Relaxed structures from a DFT study of the reaction RuCp2 → Ru(C5H5)* + C5H5* (dissociative adsorption) on bare Rh(111)

They can include metastable forms and reference structures, such as a clean host or a free molecule. Learned potentials proposed many of the starting structures, and made any amorphous part.

A slab (C10H10Rh64Ru, net moment 1.9 μB), relaxed in r2SCAN+rVV10 with the first 32 atoms held:
85
Lattice="10.7142 0 0 -5.3571 9.2788 0 0 0 27.5" pbc="T T F"
Rh 0 1.546 6
Rh 2.679 1.546 6
Rh 5.357 1.546 6
Rh 8.036 1.546 6
Rh -1.339 3.866 6
Rh 1.339 3.866 6
Rh 4.018 3.866 6
Rh 6.696 3.866 6
Rh -2.679 6.186 6
Rh 0 6.186 6
Rh 2.679 6.186 6
Rh 5.357 6.186 6
Rh -4.018 8.506 6
Rh -1.339 8.506 6
Rh 1.339 8.506 6
Rh 4.018 8.506 6
Rh 1.339 0.773 8.187
Rh 4.018 0.773 8.187
Rh 6.696 0.773 8.187
Rh 9.375 0.773 8.187
Rh 0 3.093 8.187
Rh 2.679 3.093 8.187
Rh 5.357 3.093 8.187
Rh 8.036 3.093 8.187
Rh -1.339 5.413 8.187
Rh 1.339 5.413 8.187
Rh 4.018 5.413 8.187
Rh 6.696 5.413 8.187
Rh -2.679 7.732 8.187
Rh 0 7.732 8.187
Rh 2.679 7.732 8.187
Rh 5.357 7.732 8.187
Rh 4.009 2.315 10.345
Rh 6.708 2.312 10.336
Rh -2.678 4.639 10.332
Rh 0.013 4.635 10.329
Rh 5.356 4.653 10.336
Rh -1.336 6.972 10.329
Rh 1.345 6.962 10.343
Rh -0.001 0 10.351
Rh -1.323 2.305 10.355
Rh 1.33 2.315 10.358
Rh 2.669 4.65 10.353
Rh -4.023 6.98 10.355
Rh 4.013 6.98 10.352
Rh -2.687 9.272 10.358
Rh 0.004 9.266 10.352
Rh 2.694 9.264 10.353
Rh 2.713 1.566 12.479
Rh 5.357 1.553 12.501
Rh 8.013 1.566 12.487
Rh -1.358 3.86 12.492
Rh 1.338 3.885 12.503
Rh 4.023 3.862 12.501
Rh 6.691 3.863 12.495
Rh -0.13 6.111 12.48
Rh 2.751 6.147 12.548
Rh -2.693 6.173 12.492
Rh 5.363 6.156 12.486
Rh -1.323 8.495 12.503
Rh 1.342 8.588 12.548
Rh 4.026 8.51 12.575
Rh 0.005 1.573 12.664
Rh -3.993 8.496 12.664
Ru 1.179 6.866 14.339
C 4.543 8.808 14.603
C 1.497 0.013 14.681
C 10.075 0.988 14.663
C 0.76 1.289 14.681
C 5.894 8.23 14.663
H 9.3 1.654 15.025
H 6.084 7.226 15.024
H 1.193 2.206 15.063
H 3.716 8.33 15.115
H -2.85 9.208 15.062
H -0.996 5.609 15.844
C -0.074 6.142 16.022
H 1.458 4.509 16.078
C 1.222 5.56 16.143
C 0.067 7.556 16.143
H -0.726 8.284 16.077
C 2.164 6.613 16.329
C 1.45 7.848 16.328
H 3.23 6.489 16.439
H 1.873 8.835 16.438

A slab (C10H10Rh64Ru, net moment 1.8 μB), relaxed in r2SCAN+rVV10 with the first 32 atoms held:
85
Lattice="10.7142 0 0 -5.3571 9.2788 0 0 0 27.5" pbc="T T F"
Rh 0 1.546 6
Rh 2.679 1.546 6
Rh 5.357 1.546 6
Rh 8.036 1.546 6
Rh -1.339 3.866 6
Rh 1.339 3.866 6
Rh 4.018 3.866 6
Rh 6.696 3.866 6
Rh -2.679 6.186 6
Rh 0 6.186 6
Rh 2.679 6.186 6
Rh 5.357 6.186 6
Rh -4.018 8.506 6
Rh -1.339 8.506 6
Rh 1.339 8.506 6
Rh 4.018 8.506 6
Rh 1.339 0.773 8.187
Rh 4.018 0.773 8.187
Rh 6.696 0.773 8.187
Rh 9.375 0.773 8.187
Rh 0 3.093 8.187
Rh 2.679 3.093 8.187
Rh 5.357 3.093 8.187
Rh 8.036 3.093 8.187
Rh -1.339 5.413 8.187
Rh 1.339 5.413 8.187
Rh 4.018 5.413 8.187
Rh 6.696 5.413 8.187
Rh -2.679 7.732 8.187
Rh 0 7.732 8.187
Rh 2.679 7.732 8.187
Rh 5.357 7.732 8.187
Rh 4.009 2.314 10.345
Rh 6.708 2.312 10.336
Rh -2.678 4.64 10.332
Rh 0.013 4.635 10.329
Rh 5.357 4.653 10.336
Rh -1.336 6.972 10.33
Rh 1.345 6.963 10.344
Rh 10.713 -0.001 10.351
Rh -1.323 2.305 10.355
Rh 1.33 2.315 10.358
Rh 2.669 4.649 10.351
Rh -4.023 6.981 10.356
Rh 4.012 6.98 10.353
Rh -2.687 9.273 10.358
Rh 0.004 9.266 10.351
Rh 2.695 9.264 10.353
Rh 2.713 1.567 12.479
Rh 5.357 1.554 12.501
Rh 8.013 1.567 12.487
Rh -1.357 3.86 12.492
Rh 1.339 3.885 12.501
Rh 4.024 3.862 12.501
Rh 6.691 3.863 12.495
Rh -0.129 6.111 12.48
Rh 2.751 6.146 12.548
Rh -2.693 6.173 12.492
Rh 5.363 6.156 12.487
Rh -1.323 8.496 12.503
Rh 1.342 8.59 12.549
Rh 4.026 8.51 12.576
Rh 0.005 1.573 12.664
Rh -3.993 8.497 12.664
Ru 1.179 6.873 14.339
C 4.544 8.813 14.604
C 1.499 0.015 14.681
C 10.078 0.994 14.663
C 0.764 1.292 14.681
C 5.895 8.233 14.664
H 9.304 1.661 15.025
H 6.083 7.228 15.025
H 1.198 2.208 15.06
H 3.716 8.337 15.115
H -2.848 9.209 15.061
H -0.994 5.602 15.834
C -0.075 6.138 16.016
H 1.463 4.51 16.071
C 1.223 5.56 16.139
C 0.061 7.552 16.143
H -0.735 8.277 16.079
C 2.161 6.616 16.33
C 1.442 7.848 16.333
H 3.227 6.494 16.443
H 1.862 8.836 16.447

A slab (C10H10Rh64Ru, net moment 2 μB), relaxed in r2SCAN+rVV10 with the first 32 atoms held:
85
Lattice="10.7142 0 0 -5.3571 9.2788 0 0 0 27.5" pbc="T T F"
Rh 0 1.546 6
Rh 2.679 1.546 6
Rh 5.357 1.546 6
Rh 8.036 1.546 6
Rh -1.339 3.866 6
Rh 1.339 3.866 6
Rh 4.018 3.866 6
Rh 6.696 3.866 6
Rh -2.679 6.186 6
Rh 0 6.186 6
Rh 2.679 6.186 6
Rh 5.357 6.186 6
Rh -4.018 8.506 6
Rh -1.339 8.506 6
Rh 1.339 8.506 6
Rh 4.018 8.506 6
Rh 1.339 0.773 8.187
Rh 4.018 0.773 8.187
Rh 6.696 0.773 8.187
Rh 9.375 0.773 8.187
Rh 0 3.093 8.187
Rh 2.679 3.093 8.187
Rh 5.357 3.093 8.187
Rh 8.036 3.093 8.187
Rh -1.339 5.413 8.187
Rh 1.339 5.413 8.187
Rh 4.018 5.413 8.187
Rh 6.696 5.413 8.187
Rh -2.679 7.732 8.187
Rh 0 7.732 8.187
Rh 2.679 7.732 8.187
Rh 5.357 7.732 8.187
Rh 5.358 0.002 10.336
Rh 8.049 0.007 10.348
Rh 1.34 2.313 10.342
Rh 6.691 2.307 10.339
Rh 9.373 2.304 10.34
Rh 0 4.632 10.336
Rh 5.349 4.64 10.346
Rh 8.03 4.63 10.329
Rh 2.679 4.652 10.347
Rh -4.02 6.966 10.344
Rh -1.34 6.96 10.327
Rh 1.353 6.967 10.348
Rh 0.008 0 10.354
Rh 2.67 0.006 10.358
Rh 4.002 2.309 10.356
Rh 4.027 6.991 10.37
Rh 5.331 1.548 12.489
Rh -0.008 1.59 12.494
Rh 8.01 1.59 12.546
Rh -1.351 3.872 12.49
Rh 1.343 3.896 12.489
Rh 4.003 3.859 12.502
Rh 6.69 3.854 12.499
Rh -2.659 6.141 12.479
Rh 5.357 6.136 12.487
Rh 0.003 6.173 12.494
Rh 2.687 6.183 12.517
Rh -1.3 8.481 12.474
Rh 1.319 8.482 12.499
Rh 2.644 1.543 12.642
Rh -3.964 8.411 12.605
Rh 4.022 8.545 12.704
C 0.225 1.254 14.521
C 4.93 9.187 14.539
C 1.695 1.078 14.577
C -4.675 8.215 14.629
C -3.43 8.916 14.658
Ru 2.447 9.234 14.677
H 5.001 0.835 14.843
H -0.244 2.08 15.049
H 5.9 7.195 14.971
H -2.498 8.481 15.001
H 2.307 1.777 15.147
C 5.837 0.499 15.447
H 4.166 9.027 15.379
H 0.229 7.545 15.461
C 0.778 8.414 15.792
H 6.864 2.416 15.976
C 6.808 1.343 16.068
C 1.918 8.417 16.646
C 7.686 0.505 16.806
H 2.387 7.552 17.087
H 8.553 0.84 17.356

A slab (C10H10Rh64Ru, net moment 0.8 μB), relaxed in r2SCAN+rVV10 with the first 32 atoms held:
85
Lattice="10.7142 0 0 -5.3571 9.2788 0 0 0 27.5" pbc="T T F"
Rh 0 1.546 6
Rh 2.679 1.546 6
Rh 5.357 1.546 6
Rh 8.036 1.546 6
Rh -1.339 3.866 6
Rh 1.339 3.866 6
Rh 4.018 3.866 6
Rh 6.696 3.866 6
Rh -2.679 6.186 6
Rh 0 6.186 6
Rh 2.679 6.186 6
Rh 5.357 6.186 6
Rh -4.018 8.506 6
Rh -1.339 8.506 6
Rh 1.339 8.506 6
Rh 4.018 8.506 6
Rh 1.339 0.773 8.187
Rh 4.018 0.773 8.187
Rh 6.696 0.773 8.187
Rh 9.375 0.773 8.187
Rh 0 3.093 8.187
Rh 2.679 3.093 8.187
Rh 5.357 3.093 8.187
Rh 8.036 3.093 8.187
Rh -1.339 5.413 8.187
Rh 1.339 5.413 8.187
Rh 4.018 5.413 8.187
Rh 6.696 5.413 8.187
Rh -2.679 7.732 8.187
Rh 0 7.732 8.187
Rh 2.679 7.732 8.187
Rh 5.357 7.732 8.187
Rh -0.001 0 10.337
Rh 2.68 0 10.336
Rh 5.357 0.009 10.349
Rh 8.036 0.009 10.346
Rh 1.34 2.32 10.334
Rh 6.697 2.319 10.349
Rh 9.366 2.314 10.347
Rh -0.006 4.637 10.335
Rh 2.685 4.637 10.335
Rh -4.018 6.957 10.336
Rh -1.341 6.959 10.336
Rh 1.339 6.967 10.337
Rh 4.019 6.958 10.335
Rh 4.029 2.313 10.351
Rh 5.369 4.633 10.353
Rh 8.024 4.634 10.353
Rh 0.017 1.544 12.492
Rh 2.66 1.543 12.491
Rh 8.058 1.539 12.532
Rh -1.309 3.885 12.481
Rh 1.338 3.869 12.496
Rh 3.987 3.885 12.478
Rh -2.676 6.205 12.494
Rh 0.002 6.187 12.497
Rh 2.676 6.187 12.497
Rh 5.353 6.205 12.493
Rh -4.019 8.507 12.502
Rh -1.352 8.495 12.495
Rh 1.339 8.473 12.485
Rh 4.029 8.495 12.494
Rh 5.335 1.539 12.55
Rh 6.694 3.887 12.58
C 6.553 1.135 14.92
C 7.79 1.888 14.902
C 5.451 2.073 14.924
C 7.452 3.301 14.908
C 6.007 3.416 14.923
H 6.47 0.058 14.988
H 8.784 1.478 15.023
H 8.157 4.113 15.013
H 5.44 4.328 15.042
H 4.406 1.828 15.053
Ru 6.669 2.351 16.736
H 6.618 0.05 18.523
C 6.649 1.129 18.531
H 8.845 1.574 18.509
H 4.482 1.699 18.544
C 7.828 1.936 18.528
C 5.518 2.002 18.546
C 5.997 3.347 18.548
C 7.427 3.306 18.535
H 8.086 4.16 18.53
H 5.388 4.237 18.554

A slab (C10H10Rh64Ru, net moment 2.2 μB), relaxed in r2SCAN+rVV10 with the first 32 atoms held:
85
Lattice="10.7142 0 0 -5.3571 9.2788 0 0 0 27.5" pbc="T T F"
Rh 0 1.546 6
Rh 2.679 1.546 6
Rh 5.357 1.546 6
Rh 8.036 1.546 6
Rh -1.339 3.866 6
Rh 1.339 3.866 6
Rh 4.018 3.866 6
Rh 6.696 3.866 6
Rh -2.679 6.186 6
Rh 0 6.186 6
Rh 2.679 6.186 6
Rh 5.357 6.186 6
Rh -4.018 8.506 6
Rh -1.339 8.506 6
Rh 1.339 8.506 6
Rh 4.018 8.506 6
Rh 1.339 0.773 8.187
Rh 4.018 0.773 8.187
Rh 6.696 0.773 8.187
Rh 9.375 0.773 8.187
Rh 0 3.093 8.187
Rh 2.679 3.093 8.187
Rh 5.357 3.093 8.187
Rh 8.036 3.093 8.187
Rh -1.339 5.413 8.187
Rh 1.339 5.413 8.187
Rh 4.018 5.413 8.187
Rh 6.696 5.413 8.187
Rh -2.679 7.732 8.187
Rh 0 7.732 8.187
Rh 2.679 7.732 8.187
Rh 5.357 7.732 8.187
Rh 2.688 0.006 10.34
Rh 5.358 0 10.341
Rh 1.349 2.327 10.343
Rh 6.692 2.316 10.342
Rh 9.37 2.319 10.339
Rh 0.007 4.649 10.338
Rh 8.03 4.642 10.332
Rh -1.328 6.966 10.339
Rh 2.671 9.276 10.342
Rh 5.352 9.273 10.335
Rh 4.018 2.322 10.352
Rh 2.689 4.65 10.354
Rh 5.346 4.647 10.35
Rh 4.018 6.948 10.357
Rh 6.679 6.949 10.359
Rh 1.348 6.956 10.373
Rh 2.668 1.547 12.506
Rh 0 1.556 12.495
Rh 8.049 1.562 12.505
Rh 5.364 1.658 12.52
Rh -1.335 3.868 12.497
Rh 1.309 3.851 12.49
Rh 6.733 3.862 12.489
Rh -2.668 6.174 12.493
Rh -0.017 6.18 12.505
Rh -1.444 8.448 12.511
Rh -4.024 8.524 12.49
Rh 1.402 8.483 12.524
Rh 4.024 8.547 12.485
Rh 4.006 3.864 12.562
Rh 2.661 6.196 12.676
Rh 5.385 6.2 12.678
Ru 5.285 0.02 14.327
C 4.021 4.407 14.601
C 2.852 5.297 14.671
C 5.204 5.282 14.665
C 4.775 6.646 14.699
C 3.301 6.654 14.698
H 6.171 4.936 15.012
H 1.882 4.961 15.022
H 4.015 3.452 15.118
H 2.723 7.489 15.071
H 5.358 7.467 15.099
C 4.165 0.699 16.136
H 3.264 1.288 16.052
H -1.97 7.882 16.068
C -1.129 8.554 16.14
C 5.499 1.2 16.203
H 5.794 2.237 16.199
H 0.616 7.161 16.246
C 0.242 8.174 16.232
C 6.386 0.084 16.269
H 7.462 0.14 16.32

A slab (C10H10Rh64Ru, net moment 1.9 μB), relaxed in r2SCAN+rVV10 with the first 32 atoms held:
85
Lattice="10.7142 0 0 -5.3571 9.2788 0 0 0 27.5" pbc="T T F"
Rh 0 1.546 6
Rh 2.679 1.546 6
Rh 5.357 1.546 6
Rh 8.036 1.546 6
Rh -1.339 3.866 6
Rh 1.339 3.866 6
Rh 4.018 3.866 6
Rh 6.696 3.866 6
Rh -2.679 6.186 6
Rh 0 6.186 6
Rh 2.679 6.186 6
Rh 5.357 6.186 6
Rh -4.018 8.506 6
Rh -1.339 8.506 6
Rh 1.339 8.506 6
Rh 4.018 8.506 6
Rh 1.339 0.773 8.187
Rh 4.018 0.773 8.187
Rh 6.696 0.773 8.187
Rh 9.375 0.773 8.187
Rh 0 3.093 8.187
Rh 2.679 3.093 8.187
Rh 5.357 3.093 8.187
Rh 8.036 3.093 8.187
Rh -1.339 5.413 8.187
Rh 1.339 5.413 8.187
Rh 4.018 5.413 8.187
Rh 6.696 5.413 8.187
Rh -2.679 7.732 8.187
Rh 0 7.732 8.187
Rh 2.679 7.732 8.187
Rh 5.357 7.732 8.187
Rh 2.691 0.004 10.346
Rh 5.356 0 10.348
Rh 10.712 0 10.34
Rh 1.359 2.323 10.347
Rh 9.364 2.313 10.338
Rh 2.68 4.64 10.346
Rh 5.347 4.64 10.338
Rh 8.034 4.638 10.34
Rh 0.013 4.655 10.347
Rh 4.014 6.95 10.338
Rh -1.33 6.968 10.346
Rh 6.694 6.958 10.338
Rh 4.02 2.314 10.358
Rh 6.68 2.305 10.355
Rh 1.336 6.964 10.359
Rh 2.658 9.272 10.355
Rh -0.001 1.54 12.499
Rh 2.651 1.556 12.493
Rh 8.069 1.566 12.48
Rh 1.257 3.819 12.548
Rh 4.123 3.824 12.517
Rh -1.345 3.868 12.499
Rh 6.714 3.884 12.495
Rh -2.688 6.18 12.493
Rh -0.005 6.157 12.492
Rh 5.368 6.192 12.505
Rh 2.695 6.298 12.517
Rh -4.028 8.5 12.493
Rh 4.042 8.512 12.495
Rh -1.368 8.488 12.551
Rh 5.359 1.548 12.667
Rh 1.341 8.508 12.669
Ru 2.747 4.678 14.334
C 4.593 0.912 14.648
C 0.414 8.164 14.649
C -0.937 8.735 14.589
C 5.99 1.221 14.704
C 1.373 9.225 14.705
H 3.798 1.576 14.962
H 0.597 7.146 14.966
H 6.415 2.137 15.099
H -1.763 8.255 15.108
H 2.38 9.142 15.098
H 4.86 5.878 16.003
C 3.925 5.351 16.116
H 2.425 7 16.141
H 4.563 3.216 16.159
C 3.763 3.938 16.179
C 2.631 5.942 16.171
H 1.915 2.677 16.337
C 2.369 3.655 16.285
C 1.668 4.896 16.279
H 0.596 5.013 16.327

A slab (C10H10Rh64Ru, net moment 1.9 μB), relaxed in r2SCAN+rVV10 with the first 32 atoms held:
85
Lattice="10.7142 0 0 -5.3571 9.2788 0 0 0 27.5" pbc="T T F"
Rh 0 1.546 6
Rh 2.679 1.546 6
Rh 5.357 1.546 6
Rh 8.036 1.546 6
Rh -1.339 3.866 6
Rh 1.339 3.866 6
Rh 4.018 3.866 6
Rh 6.696 3.866 6
Rh -2.679 6.186 6
Rh 0 6.186 6
Rh 2.679 6.186 6
Rh 5.357 6.186 6
Rh -4.018 8.506 6
Rh -1.339 8.506 6
Rh 1.339 8.506 6
Rh 4.018 8.506 6
Rh 1.339 0.773 8.187
Rh 4.018 0.773 8.187
Rh 6.696 0.773 8.187
Rh 9.375 0.773 8.187
Rh 0 3.093 8.187
Rh 2.679 3.093 8.187
Rh 5.357 3.093 8.187
Rh 8.036 3.093 8.187
Rh -1.339 5.413 8.187
Rh 1.339 5.413 8.187
Rh 4.018 5.413 8.187
Rh 6.696 5.413 8.187
Rh -2.679 7.732 8.187
Rh 0 7.732 8.187
Rh 2.679 7.732 8.187
Rh 5.357 7.732 8.187
Rh 0 0 10.332
Rh 2.679 0.014 10.336
Rh -1.342 2.333 10.33
Rh 6.69 2.323 10.344
Rh -1.33 6.954 10.345
Rh 6.685 6.952 10.336
Rh 2.665 9.275 10.33
Rh 5.366 0.011 10.353
Rh 1.345 2.341 10.355
Rh 4.024 2.341 10.354
Rh 0.008 4.633 10.357
Rh 2.68 4.639 10.351
Rh 5.342 4.623 10.353
Rh 8.03 4.626 10.352
Rh 4.002 6.944 10.355
Rh 1.349 6.955 10.358
Rh 0.015 1.533 12.492
Rh 2.674 1.516 12.487
Rh 8.165 1.47 12.478
Rh -1.357 3.855 12.502
Rh 6.693 3.953 12.548
Rh -2.678 6.194 12.501
Rh -0.035 6.205 12.479
Rh 5.38 6.207 12.486
Rh -4.012 8.502 12.495
Rh -1.345 8.502 12.502
Rh 1.34 8.523 12.502
Rh 4.036 8.499 12.492
Rh 5.287 1.507 12.555
Rh 4.008 3.87 12.577
Rh 1.313 3.857 12.663
Rh 2.674 6.211 12.664
Ru 6.869 2.243 14.338
C 3.485 4.162 14.604
C 2.13 3.591 14.662
C 1.176 4.658 14.679
C 3.317 5.623 14.663
C 1.918 5.93 14.68
H 1.935 2.588 15.026
H 4.095 6.285 15.026
H 4.307 3.68 15.118
H 0.165 4.579 15.059
H 1.49 6.849 15.062
H 9.098 1.081 15.838
C 8.159 1.58 16.018
C 7.963 2.989 16.128
H -1.988 3.748 16.051
H 1.335 9.169 16.101
C 6.886 0.95 16.155
C 5.905 1.968 16.338
C 6.572 3.228 16.324
H 6.112 4.199 16.43
H 4.846 1.803 16.457

A slab (C10H10Rh64Ru, net moment 2.1 μB), relaxed in r2SCAN+rVV10 with the first 32 atoms held:
85
Lattice="10.7142 0 0 -5.3571 9.2788 0 0 0 27.5" pbc="T T F"
Rh 0 1.546 6
Rh 2.679 1.546 6
Rh 5.357 1.546 6
Rh 8.036 1.546 6
Rh -1.339 3.866 6
Rh 1.339 3.866 6
Rh 4.018 3.866 6
Rh 6.696 3.866 6
Rh -2.679 6.186 6
Rh 0 6.186 6
Rh 2.679 6.186 6
Rh 5.357 6.186 6
Rh -4.018 8.506 6
Rh -1.339 8.506 6
Rh 1.339 8.506 6
Rh 4.018 8.506 6
Rh 1.339 0.773 8.187
Rh 4.018 0.773 8.187
Rh 6.696 0.773 8.187
Rh 9.375 0.773 8.187
Rh 0 3.093 8.187
Rh 2.679 3.093 8.187
Rh 5.357 3.093 8.187
Rh 8.036 3.093 8.187
Rh -1.339 5.413 8.187
Rh 1.339 5.413 8.187
Rh 4.018 5.413 8.187
Rh 6.696 5.413 8.187
Rh -2.679 7.732 8.187
Rh 0 7.732 8.187
Rh 2.679 7.732 8.187
Rh 5.357 7.732 8.187
Rh -0.007 0.013 10.341
Rh 5.361 0.01 10.34
Rh -1.331 2.307 10.341
Rh 6.685 2.306 10.342
Rh 5.345 4.632 10.345
Rh 8.035 4.638 10.331
Rh -1.341 6.958 10.332
Rh 1.35 6.958 10.34
Rh 4.001 6.956 10.342
Rh 6.695 6.96 10.332
Rh 2.677 9.278 10.345
Rh 2.679 0.021 10.361
Rh 1.344 2.322 10.361
Rh 4.01 2.321 10.358
Rh 0.018 4.629 10.361
Rh 2.677 4.632 10.358
Rh -0.028 1.53 12.495
Rh 5.376 1.535 12.499
Rh 8.03 1.667 12.517
Rh -1.356 3.889 12.491
Rh 6.692 3.88 12.494
Rh -2.684 6.183 12.496
Rh -0.023 6.185 12.496
Rh 2.678 6.209 12.498
Rh 5.367 6.175 12.495
Rh 1.235 8.446 12.518
Rh 4.121 8.441 12.518
Rh -4.006 8.48 12.491
Rh -1.352 8.486 12.496
Rh 4.029 3.872 12.565
Rh 2.677 1.519 12.669
Rh 1.315 3.879 12.666
Ru 8.047 0.006 14.309
C 3.531 3.586 14.598
C 1.95 1.825 14.686
C 3.349 2.125 14.66
C 1.215 3.102 14.684
C 2.176 4.161 14.657
H 4.121 1.451 15.014
H 1.979 5.168 15.008
H 1.526 0.908 15.077
H 0.209 3.198 15.073
H 4.353 4.061 15.13
H 6.386 1.612 16.141
H 0.622 8.22 16.115
C 7.148 0.849 16.174
C 8.555 1.083 16.194
H 9.03 2.051 16.194
H 3.039 7.018 16.166
C 2.854 8.081 16.186
C 1.578 8.718 16.156
H 4.921 8.927 16.205
C 3.855 9.096 16.2
